Relaxed surfaces of Co2MnSb (Fm-3m)

Miller indices refer to the conventional cell with roughly a = 6.0 Å. A slab's termination, or an adsorbate's site, needn't be the most stable one. Unless it was free, the lattice is the bulk crystal's, which may come from another functional.

A (210) slab (32 Co, 16 Mn and 16 Sb atoms, net moment 101.5 μB), relaxed in r2SCAN:
64
Lattice="5.9734 0 0 0 13.357 0 0 0 24.9656" pbc="T T F"
Co 1.707 6.229 7.341
Co 4.266 6.229 7.341
Sb 2.987 3.986 7.675
Sb 0 10.606 7.756
Mn 0 4.09 7.857
Mn 2.987 10.596 7.897
Co 1.528 8.574 8.449
Co 4.445 8.574 8.449
Co 1.502 2.083 8.547
Co 4.472 2.083 8.547
Sb 2.987 0.013 9.005
Mn 0 0.019 9.08
Sb 0 6.66 9.181
Mn 2.987 6.68 9.276
Co 1.512 4.664 9.841
Co 4.462 4.664 9.841
Co 1.492 11.353 9.794
Co 4.481 11.353 9.794
Mn 0 9.348 10.428
Sb 0 2.664 10.491
Mn 2.987 2.673 10.485
Sb 2.987 9.332 10.49
Co 1.51 0.657 11.124
Co 4.464 0.657 11.124
Co 1.484 7.352 11.193
Co 4.489 7.352 11.193
Mn 0 5.324 11.807
Sb 2.987 5.325 11.825
Sb 0 12.033 11.811
Mn 2.987 12.037 11.795
Co 1.495 3.326 12.5
Co 4.479 3.326 12.5
Co 1.492 10.031 12.466
Co 4.482 10.031 12.466
Sb 0 8.032 13.141
Mn 0 1.32 13.171
Sb 2.987 1.324 13.154
Mn 2.987 8.033 13.159
Co 1.502 6.005 13.773
Co 4.471 6.005 13.773
Co 1.477 12.7 13.841
Co 4.497 12.7 13.841
Sb 0 4.025 14.475
Mn 2.987 4.009 14.537
Mn 0 10.683 14.48
Sb 2.987 10.693 14.474
Co 1.475 8.693 15.124
Co 4.498 8.693 15.124
Co 1.495 2.004 15.172
Co 4.479 2.004 15.172
Mn 0 6.677 15.689
Sb 2.987 6.697 15.784
Mn 2.987 13.338 15.885
Sb 0 13.344 15.961
Co 1.485 11.274 16.419
Co 4.489 11.274 16.419
Co 1.458 4.783 16.517
Co 4.515 4.783 16.517
Mn 0 2.761 17.069
Mn 2.987 9.267 17.109
Sb 2.987 2.751 17.21
Sb 0 9.371 17.291
Co 1.279 7.128 17.625
Co 4.694 7.128 17.625
